Relaxed structures: P6/mmm LaZn5(10-10) on Fm-3m TaN(100)

3 cells of LaZn5(10-10) on 7 of TaN(100), with [1-21-3] along [01-3]; the film is strained by +3.0% and −3.6% in the plane and +0.5% along its normal. The learned potential PET-MAD placed the film on the substrate, for up to three pairs of terminations. DFT then relaxed up to 6 Å on each side of the interface, with the rest of the substrate held and the rest of the film rigid, and the same atoms of each slab alone.

The interface (9 La, 42 N, 42 Ta and 45 Zn atoms), relaxed in r2SCAN+rVV10:
138
Lattice="3.1032 6.2063 0 -9.3095 3.1032 0 0 0 40.32" pbc="T T F"
N -6.484 3.003 7.031
N -3.381 3.003 7.031
N -0.277 3.003 7.031
N -6.484 6.106 7.031
N -3.381 6.106 7.031
N -0.277 6.106 7.031
N 2.826 6.106 7.031
Ta -1.831 1.448 7.392
Ta -8.037 4.551 7.392
Ta -4.934 4.551 7.392
Ta -1.831 4.551 7.392
Ta 1.272 4.551 7.392
Ta -4.934 7.654 7.392
Ta -1.831 7.654 7.392
Ta -6.444 3.025 9.317
Ta -3.341 3.025 9.317
Ta -0.238 3.025 9.317
Ta -6.444 6.128 9.317
Ta -3.341 6.128 9.317
Ta -0.238 6.128 9.317
Ta 2.865 6.128 9.317
N -1.789 1.476 9.568
N -7.995 4.58 9.568
N -4.892 4.58 9.568
N -1.789 4.58 9.568
N 1.314 4.58 9.568
N -4.892 7.683 9.568
N -1.789 7.683 9.568
N -6.507 3.011 11.572
N -3.404 3.011 11.572
N -0.301 3.011 11.572
N -6.507 6.114 11.572
N -3.404 6.114 11.572
N -0.301 6.114 11.572
N 2.802 6.114 11.572
Ta -1.844 1.462 11.783
Ta -8.05 4.565 11.783
Ta -4.947 4.565 11.783
Ta -1.844 4.565 11.783
Ta 1.259 4.565 11.783
Ta -4.947 7.668 11.783
Ta -1.844 7.668 11.783
Ta -9.266 3.101 13.753
Ta -6.148 3.1 13.763
Ta -3.045 3.097 13.751
Ta 0.068 3.086 13.769
Ta -6.18 6.176 13.78
Ta -3.038 6.215 13.765
Ta 0.045 6.227 13.764
N -1.498 4.648 14.022
N 1.576 4.659 14.03
N -1.514 1.549 14.074
N -4.613 1.557 14.077
N -7.728 4.614 14.087
N -4.599 4.647 14.071
N -4.632 7.74 14.052
N -3.055 3.073 15.992
N -6.308 6.091 16.018
N 2.995 6.143 15.954
N -3.046 6.268 16.032
N 0.003 3.016 16.053
N -6.229 3.081 16.081
N -0.065 6.212 16.07
Ta -1.583 4.57 16.22
Ta 1.479 4.631 16.242
Ta -4.73 7.763 16.241
Ta -1.574 1.498 16.347
Ta -4.628 1.634 16.342
Ta -7.86 4.497 16.334
Ta -4.643 4.615 16.26
Ta -6.114 6.374 18.126
Ta -3.232 5.959 18.151
Ta -6.189 3.08 18.348
Ta -0.013 3.308 18.337
Ta -9.097 3.101 18.402
Ta -3.354 3.057 18.395
N -1.715 4.572 18.411
N 1.721 4.703 18.432
Ta 0.027 6.005 18.35
N -1.557 1.545 18.473
N -7.696 4.82 18.461
N -1.646 7.522 18.47
N -4.811 4.696 18.649
N -4.522 7.678 18.581
Zn 0.002 4.657 20.946
La -7.066 5.357 20.892
La -2.263 7.039 20.893
La -1.555 1.558 21.02
Zn -4.011 3.619 21.061
Zn -5.326 8.781 21.067
Zn -2.069 4.314 22.596
Zn 2.051 4.988 22.599
Zn -6.217 3.096 22.695
Zn -4.418 4.923 23.304
Zn -4.911 7.474 23.305
Zn 0.2 3.344 23.381
Zn -0.216 5.958 23.376
Zn -3.851 2.354 23.457
Zn -8.576 3.841 23.456
Zn -6.745 5.668 24.095
Zn -2.582 6.729 24.092
Zn -1.559 1.545 24.194
La -2.072 4.14 25.744
La 2.056 5.154 25.744
Zn -4.663 6.198 25.701
Zn 0.524 2.062 25.753
La -6.215 3.094 25.764
Zn -0.538 7.23 25.755
Zn -1.559 1.544 27.338
Zn -6.731 5.681 27.338
Zn -2.593 6.716 27.338
Zn -3.886 2.317 28.101
Zn 0.251 3.351 28.101
Zn -8.542 3.868 28.1
Zn -4.405 4.902 28.1
Zn -0.267 5.937 28.1
Zn -4.921 7.489 28.101
Zn -6.214 3.091 28.821
Zn -2.077 4.125 28.821
Zn 2.061 5.16 28.821
La -1.558 1.54 30.401
Zn -4.147 3.607 30.407
Zn -0.01 4.641 30.407
La -6.73 5.678 30.401
La -2.592 6.712 30.401
Zn -5.182 8.779 30.407
Zn -6.221 3.087 32.393
Zn -2.083 4.121 32.393
Zn 2.054 5.156 32.393
Zn -3.882 2.264 32.613
Zn 0.256 3.298 32.613
Zn -8.561 3.912 32.611
Zn -4.424 4.946 32.611
Zn -0.286 5.98 32.611
Zn -4.916 7.436 32.613
Zn -1.569 1.534 33.375
Zn -6.74 5.671 33.375
Zn -2.603 6.706 33.375

The slab of Fm-3m TaN(100) alone (42 N and 42 Ta atoms), relaxed in r2SCAN+rVV10:
84
Lattice="3.1032 6.2063 0 -9.3095 3.1032 0 0 0 25.6" pbc="T T F"
N -6.484 3.003 7.027
N -3.381 3.003 7.027
N -0.277 3.003 7.027
N -6.484 6.106 7.027
N -3.381 6.106 7.027
N -0.277 6.106 7.027
N 2.826 6.106 7.027
Ta -1.831 1.448 7.389
Ta -8.037 4.551 7.389
Ta -4.934 4.551 7.389
Ta -1.831 4.551 7.389
Ta 1.272 4.551 7.389
Ta -4.934 7.654 7.389
Ta -1.831 7.654 7.389
Ta -6.444 3.025 9.314
Ta -3.341 3.025 9.314
Ta -0.238 3.025 9.314
Ta -6.444 6.128 9.314
Ta -3.341 6.128 9.314
Ta -0.238 6.128 9.314
Ta 2.865 6.128 9.314
N -1.789 1.476 9.565
N -7.995 4.58 9.565
N -4.892 4.58 9.565
N -1.789 4.58 9.565
N 1.314 4.58 9.565
N -4.892 7.683 9.565
N -1.789 7.683 9.565
N -6.507 3.011 11.569
N -3.404 3.011 11.569
N -0.301 3.011 11.569
N -6.507 6.114 11.569
N -3.404 6.114 11.569
N -0.301 6.114 11.569
N 2.802 6.114 11.569
Ta -1.844 1.462 11.78
Ta -8.05 4.565 11.78
Ta -4.947 4.565 11.78
Ta -1.844 4.565 11.78
Ta 1.259 4.565 11.78
Ta -4.947 7.668 11.78
Ta -1.844 7.668 11.78
Ta -3.062 3.151 13.749
Ta -6.165 3.148 13.752
Ta -9.27 3.152 13.75
Ta 0.041 3.151 13.753
Ta -6.164 6.254 13.75
Ta -3.063 6.255 13.752
Ta 0.041 6.252 13.751
N -4.622 1.595 14.065
N -1.523 1.598 14.065
N -7.728 4.7 14.063
N -4.624 4.699 14.064
N -1.523 4.701 14.065
N 1.584 4.698 14.065
N -4.626 7.806 14.065
N -6.253 3.102 16.031
N -3.151 3.105 16.025
N -0.05 3.107 16.031
N -6.253 6.203 16.025
N -3.154 6.214 16.028
N -0.046 6.201 16.027
N 3.053 6.214 16.026
Ta -1.611 1.554 16.273
Ta -7.812 4.656 16.273
Ta -4.705 4.655 16.273
Ta -1.61 4.659 16.273
Ta 1.505 4.653 16.273
Ta -4.717 7.762 16.272
Ta -1.601 7.756 16.273
Ta 0 0.018 18.191
Ta -6.206 3.123 18.192
Ta -3.104 3.12 18.192
Ta 0.002 3.12 18.192
Ta -6.208 6.223 18.191
Ta -3.101 6.223 18.192
Ta -0.001 6.225 18.192
N -4.664 1.571 18.6
N -1.557 1.569 18.596
N -7.765 4.671 18.601
N -4.663 4.674 18.597
N -1.556 4.67 18.598
N 1.542 4.675 18.598
N -4.66 7.773 18.595

The strained slab of P6/mmm LaZn5(10-10) alone (9 La and 45 Zn atoms), relaxed in r2SCAN+rVV10:
54
Lattice="3.1032 6.2063 0 -9.3095 3.1032 0 0 0 25.6" pbc="T T F"
La -1.777 1.537 6.662
Zn -4.363 3.607 6.723
Zn -0.226 4.641 6.723
La -6.949 5.675 6.662
La -2.811 6.709 6.662
Zn -5.398 8.778 6.723
Zn -6.432 3.089 8.192
Zn -2.295 4.123 8.192
Zn 1.843 5.158 8.192
Zn -4.101 2.285 8.983
Zn 0.036 3.319 8.983
Zn -8.762 3.893 8.984
Zn -4.624 4.927 8.984
Zn -0.487 5.962 8.984
Zn -5.136 7.457 8.983
Zn -1.777 1.538 9.762
Zn -6.949 5.676 9.762
Zn -2.811 6.71 9.762
Zn 0.293 2.054 11.328
La -6.431 3.09 11.302
La -2.293 4.124 11.302
La 1.844 5.159 11.302
Zn -4.879 6.191 11.328
Zn -0.741 7.226 11.328
Zn -1.775 1.539 12.902
Zn -6.947 5.676 12.902
Zn -2.809 6.711 12.902
Zn -4.102 2.312 13.666
Zn 0.035 3.346 13.666
Zn -8.758 3.863 13.665
Zn -4.621 4.897 13.665
Zn -0.483 5.932 13.665
Zn -5.137 7.484 13.666
Zn -6.43 3.086 14.386
Zn -2.293 4.12 14.386
Zn 1.845 5.155 14.386
La -1.774 1.535 15.966
Zn -4.363 3.602 15.972
Zn -0.226 4.636 15.972
La -6.946 5.673 15.966
La -2.808 6.707 15.966
Zn -5.398 8.774 15.972
Zn -6.437 3.082 17.958
Zn -2.299 4.116 17.958
Zn 1.838 5.151 17.958
Zn -4.098 2.259 18.178
Zn 0.04 3.293 18.178
Zn -8.777 3.907 18.176
Zn -4.64 4.941 18.176
Zn -0.502 5.976 18.176
Zn -5.132 7.431 18.178
Zn -1.785 1.529 18.939
Zn -6.956 5.666 18.939
Zn -2.819 6.701 18.939

The interface (9 La, 42 N, 42 Ta and 45 Zn atoms), relaxed in r2SCAN+rVV10:
138
Lattice="3.1032 6.2063 0 -9.3095 3.1032 0 0 0 40.32" pbc="T T F"
N -6.484 3.003 7.295
N -3.381 3.003 7.295
N -0.277 3.003 7.295
N -6.484 6.106 7.295
N -3.381 6.106 7.295
N -0.277 6.106 7.295
N 2.826 6.106 7.295
Ta -1.831 1.448 7.657
Ta -8.037 4.551 7.657
Ta -4.934 4.551 7.657
Ta -1.831 4.551 7.657
Ta 1.272 4.551 7.657
Ta -4.934 7.654 7.657
Ta -1.831 7.654 7.657
Ta -6.444 3.025 9.582
Ta -3.341 3.025 9.582
Ta -0.238 3.025 9.582
Ta -6.444 6.128 9.582
Ta -3.341 6.128 9.582
Ta -0.238 6.128 9.582
Ta 2.865 6.128 9.582
N -1.789 1.476 9.833
N -7.995 4.58 9.833
N -4.892 4.58 9.833
N -1.789 4.58 9.833
N 1.314 4.58 9.833
N -4.892 7.683 9.833
N -1.789 7.683 9.833
N -6.507 3.011 11.837
N -3.404 3.011 11.837
N -0.301 3.011 11.837
N -6.507 6.114 11.837
N -3.404 6.114 11.837
N -0.301 6.114 11.837
N 2.802 6.114 11.837
Ta -1.844 1.462 12.048
Ta -8.05 4.565 12.048
Ta -4.947 4.565 12.048
Ta -1.844 4.565 12.048
Ta 1.259 4.565 12.048
Ta -4.947 7.668 12.048
Ta -1.844 7.668 12.048
Ta -9.263 3.112 14.046
Ta -6.188 3.1 14.049
Ta -3.04 3.102 14.016
Ta 0.045 3.116 14.016
Ta -3.052 6.237 14.03
Ta 0.056 6.205 14.028
Ta -6.183 6.265 14.032
N -4.638 4.679 14.206
N -4.602 1.549 14.301
N -1.514 1.548 14.325
N -7.725 4.673 14.315
N -1.521 4.671 14.31
N 1.569 4.67 14.364
N -4.63 7.749 14.35
N -0.054 3.014 16.199
N -6.391 3.124 16.294
N -3.054 3.156 16.293
Ta -4.73 4.474 16.326
N -6.213 6.142 16.315
N 3.036 6.163 16.328
N -3.082 6.147 16.359
N -0.046 6.209 16.352
Ta -4.708 1.666 16.48
Ta -1.438 4.571 16.544
Ta -1.619 1.542 16.566
Ta 1.464 4.55 16.584
Ta -7.875 4.704 16.554
Ta -4.692 7.7 16.565
N -4.652 4.608 18.395
Ta -6.083 2.968 18.504
Ta -3.326 6.301 18.529
Ta -3.121 2.949 18.555
Ta -9.254 3.141 18.56
Ta -0.053 3.113 18.646
N -1.623 4.685 18.639
Ta -6.114 6.353 18.576
Ta 0.068 6.377 18.598
N -7.655 4.686 18.707
N -1.603 7.595 18.675
N -1.448 1.567 18.819
N 1.521 4.672 18.808
N -4.656 7.919 18.85
Zn -6.847 4.304 20.722
Zn -2.478 4.765 20.713
Zn 1.538 5.516 20.821
Zn -4.551 3.154 21.249
Zn -4.832 5.734 21.329
Zn -5.384 8.356 21.543
Zn 0.16 1.447 21.565
Zn -2.236 2.216 21.561
Zn -0.299 3.898 21.579
Zn -0.699 6.442 21.553
Zn -3.033 7.412 21.858
Zn -7.198 6.44 22.064
Zn -4.115 1.731 23.613
La -6.657 3.818 23.721
La -2.596 4.797 23.749
Zn -5.098 6.944 23.709
Zn 0.01 2.734 23.835
La 1.553 5.914 23.809
Zn -7.191 6.397 25.328
Zn -3.064 7.43 25.319
Zn -2.075 2.259 25.355
Zn 0.282 1.48 26.096
Zn -4.372 3.032 26.097
Zn -0.234 4.066 26.097
Zn -4.89 5.618 26.096
Zn -0.753 6.652 26.096
Zn -5.406 8.204 26.097
Zn -6.699 3.81 26.86
Zn -2.562 4.844 26.86
Zn 1.576 5.879 26.86
La -2.043 2.26 28.414
Zn -8.77 3.285 28.407
Zn -4.633 4.319 28.407
Zn -0.495 5.354 28.407
La -7.215 6.397 28.414
La -3.078 7.432 28.414
Zn -6.705 3.809 29.99
Zn -2.567 4.844 29.99
Zn 1.57 5.878 29.99
Zn 0.281 1.451 30.737
Zn -4.381 3.058 30.731
Zn -0.243 4.092 30.731
Zn -4.891 5.588 30.737
Zn -0.753 6.623 30.737
Zn -5.415 8.229 30.731
Zn -2.049 2.26 31.504
Zn -7.221 6.398 31.504
Zn -3.084 7.432 31.504
Zn -4.114 1.742 32.964
Zn 0.023 2.776 32.964
Zn -5.149 6.914 32.964
La -6.702 3.812 33.091
La -2.564 4.846 33.091
La 1.574 5.88 33.091

The strained slab of P6/mmm LaZn5(10-10) alone (9 La and 45 Zn atoms), relaxed in r2SCAN+rVV10:
54
Lattice="3.1032 6.2063 0 -9.3095 3.1032 0 0 0 25.6" pbc="T T F"
Zn -6.777 3.547 6.604
Zn -2.64 4.581 6.604
Zn 1.498 5.615 6.604
Zn -2.123 1.995 7.024
Zn -7.294 6.133 7.023
Zn -3.157 7.167 7.022
Zn 0.211 1.227 7.34
Zn -4.456 2.763 7.34
Zn -0.318 3.798 7.34
Zn -4.961 5.364 7.34
Zn -0.824 6.399 7.34
Zn -5.49 7.935 7.34
Zn -4.189 1.479 9.602
Zn -0.052 2.513 9.602
La -6.776 3.546 9.591
La -2.638 4.581 9.591
La 1.5 5.615 9.591
Zn -5.224 6.651 9.602
Zn -2.12 1.995 11.18
Zn -7.291 6.132 11.18
Zn -3.154 7.167 11.18
Zn 0.207 1.22 11.943
Zn -4.446 2.773 11.943
Zn -0.309 3.807 11.943
Zn -4.965 5.358 11.943
Zn -0.827 6.393 11.943
Zn -5.481 7.945 11.943
Zn -6.774 3.55 12.706
Zn -2.636 4.585 12.706
Zn 1.502 5.619 12.706
La -2.118 2 14.261
Zn -8.845 3.026 14.254
Zn -4.707 4.06 14.254
Zn -0.57 5.094 14.254
La -7.29 6.138 14.261
La -3.152 7.172 14.261
Zn -6.779 3.55 15.836
Zn -2.642 4.584 15.836
Zn 1.496 5.619 15.836
Zn 0.207 1.192 16.584
Zn -4.455 2.798 16.578
Zn -0.318 3.833 16.578
Zn -4.965 5.329 16.584
Zn -0.828 6.363 16.584
Zn -5.49 7.97 16.578
Zn -2.123 2.001 17.35
Zn -7.295 6.139 17.35
Zn -3.158 7.173 17.35
Zn -4.189 1.482 18.81
Zn -0.051 2.517 18.81
Zn -5.223 6.654 18.81
La -6.776 3.552 18.937
La -2.638 4.587 18.937
La 1.499 5.621 18.937

The interface (9 La, 42 N, 42 Ta and 45 Zn atoms), relaxed in r2SCAN+rVV10:
138
Lattice="3.1032 6.2063 0 -9.3095 3.1032 0 0 0 40.32" pbc="T T F"
N -6.484 3.003 7.124
N -3.381 3.003 7.124
N -0.277 3.003 7.124
N -6.484 6.106 7.124
N -3.381 6.106 7.124
N -0.277 6.106 7.124
N 2.826 6.106 7.124
Ta -1.831 1.448 7.485
Ta -8.037 4.551 7.485
Ta -4.934 4.551 7.485
Ta -1.831 4.551 7.485
Ta 1.272 4.551 7.485
Ta -4.934 7.654 7.485
Ta -1.831 7.654 7.485
Ta -6.444 3.025 9.411
Ta -3.341 3.025 9.411
Ta -0.238 3.025 9.411
Ta -6.444 6.128 9.411
Ta -3.341 6.128 9.411
Ta -0.238 6.128 9.411
Ta 2.865 6.128 9.411
N -1.789 1.476 9.662
N -7.995 4.58 9.662
N -4.892 4.58 9.662
N -1.789 4.58 9.662
N 1.314 4.58 9.662
N -4.892 7.683 9.662
N -1.789 7.683 9.662
N -6.507 3.011 11.665
N -3.404 3.011 11.665
N -0.301 3.011 11.665
N -6.507 6.114 11.665
N -3.404 6.114 11.665
N -0.301 6.114 11.665
N 2.802 6.114 11.665
Ta -1.844 1.462 11.877
Ta -8.05 4.565 11.877
Ta -4.947 4.565 11.877
Ta -1.844 4.565 11.877
Ta 1.259 4.565 11.877
Ta -4.947 7.668 11.877
Ta -1.844 7.668 11.877
Ta 0.059 3.164 13.829
Ta -3.091 6.303 13.842
Ta -9.29 3.1 13.873
Ta -6.178 3.091 13.887
Ta -3.135 3.098 13.879
Ta 0.014 6.203 13.896
Ta -6.228 6.29 13.852
N -1.52 1.592 14.036
N -4.67 4.729 14.038
N -7.745 4.669 14.107
N -1.591 4.666 14.052
N -4.639 1.547 14.2
N 1.561 4.695 14.234
N -4.656 7.77 14.217
N -0.119 3.181 16.051
N -0.06 6.176 16.13
Ta -1.487 1.485 16.203
N -3.112 2.98 16.161
N -6.322 3.118 16.171
Ta -4.659 4.575 16.169
Ta -1.721 4.598 16.221
N -6.253 6.12 16.173
N -3.167 6.203 16.16
N -6.227 9.189 16.186
Ta -7.973 4.662 16.28
Ta 1.476 4.589 16.425
Ta -1.638 7.757 16.409
Ta -4.711 7.683 16.455
N -4.711 4.708 18.231
Ta -0.038 3.06 18.316
N -7.733 4.527 18.347
N -1.632 4.582 18.347
N -1.593 1.522 18.359
Ta -3.298 2.946 18.392
Ta -6.101 2.967 18.391
Ta 2.944 6.011 18.435
Ta 0.085 6.057 18.393
Ta -6.306 6.282 18.413
Ta -3.016 6.289 18.399
N -1.486 7.601 18.698
N -4.659 7.763 18.746
N 1.438 4.527 18.853
Zn -4.508 4.869 20.259
Zn -8.421 4.531 20.411
Zn -0.396 6.56 20.877
La -4.652 7.872 21.435
La 0.712 4.086 21.646
Zn -1.068 0.816 21.736
Zn -2.422 5.721 21.723
Zn -6.333 4.883 21.787
La -3.606 2.889 22.095
Zn -8.296 4.383 23.335
Zn -4.234 5.515 23.471
Zn -0.023 6.458 23.488
Zn -5.971 3.624 24.145
Zn -1.83 4.659 24.087
Zn 2.357 5.713 24.102
Zn -6.52 6.247 24.094
Zn -2.358 7.265 24.119
Zn -1.255 2.109 24.159
Zn -4.662 8.034 24.793
Zn 0.512 3.924 24.859
Zn -3.626 2.868 25.029
Zn -5.699 2.354 26.494
Zn -1.562 3.388 26.494
La -8.286 4.424 26.495
La -4.148 5.458 26.495
La -0.011 6.493 26.495
Zn -6.734 7.526 26.494
Zn -3.63 2.873 28.084
Zn 0.508 3.908 28.084
Zn -4.664 8.045 28.084
Zn -1.304 2.105 28.805
Zn -5.959 3.637 28.8
Zn -1.822 4.672 28.8
Zn 2.316 5.706 28.8
Zn -6.476 6.243 28.805
Zn -2.339 7.277 28.805
Zn -8.286 4.42 29.569
Zn -4.148 5.455 29.569
Zn -0.011 6.489 29.569
Zn -1.046 0.8 31.045
Zn -6.218 4.938 31.045
Zn -2.081 5.972 31.045
La -3.629 2.869 31.226
La 0.508 3.904 31.226
La -4.664 8.041 31.226
Zn -8.289 4.418 32.957
Zn -4.151 5.452 32.957
Zn -0.014 6.487 32.957
Zn -1.347 2.137 33.256
Zn -5.92 3.601 33.258
Zn -1.783 4.635 33.258
Zn 2.355 5.67 33.258
Zn -6.519 6.274 33.256
Zn -2.382 7.309 33.256

The strained slab of P6/mmm LaZn5(10-10) alone (9 La and 45 Zn atoms), relaxed in r2SCAN+rVV10:
54
Lattice="3.1032 6.2063 0 -9.3095 3.1032 0 0 0 25.92" pbc="T T F"
Zn -8.549 4.365 6.407
Zn -4.406 5.398 6.403
Zn -0.272 6.433 6.4
Zn -1.297 0.738 7.953
La -3.873 2.815 7.978
La 0.265 3.852 7.979
Zn -6.468 4.878 7.951
Zn -2.33 5.912 7.953
La -4.908 7.987 7.978
Zn -8.534 4.366 9.543
Zn -4.397 5.4 9.544
Zn -0.26 6.436 9.544
Zn -1.553 2.054 10.258
Zn -6.201 3.574 10.258
Zn -2.063 4.609 10.259
Zn 2.074 5.643 10.26
Zn -6.726 6.191 10.258
Zn -2.588 7.226 10.259
Zn -3.877 2.815 11.058
Zn 0.261 3.849 11.059
Zn -4.911 7.987 11.058
Zn -5.945 2.297 12.632
Zn -1.807 3.331 12.632
La -8.531 4.367 12.633
La -4.394 5.401 12.633
La -0.256 6.436 12.633
Zn -6.979 7.469 12.632
Zn -3.875 2.816 14.222
Zn 0.262 3.851 14.222
Zn -4.91 7.988 14.222
Zn -1.55 2.048 14.942
Zn -6.205 3.58 14.938
Zn -2.067 4.615 14.938
Zn 2.07 5.649 14.938
Zn -6.722 6.186 14.942
Zn -2.584 7.22 14.942
Zn -8.532 4.363 15.706
Zn -4.394 5.397 15.706
Zn -0.257 6.432 15.706
Zn -1.292 0.743 17.183
Zn -6.464 4.881 17.183
Zn -2.326 5.915 17.183
La -3.875 2.812 17.363
La 0.263 3.847 17.363
La -4.909 7.984 17.363
Zn -8.534 4.361 19.094
Zn -4.397 5.395 19.094
Zn -0.259 6.43 19.094
Zn -1.593 2.08 19.394
Zn -6.166 3.544 19.396
Zn -2.029 4.578 19.396
Zn 2.109 5.613 19.396
Zn -6.765 6.217 19.394
Zn -2.627 7.252 19.394
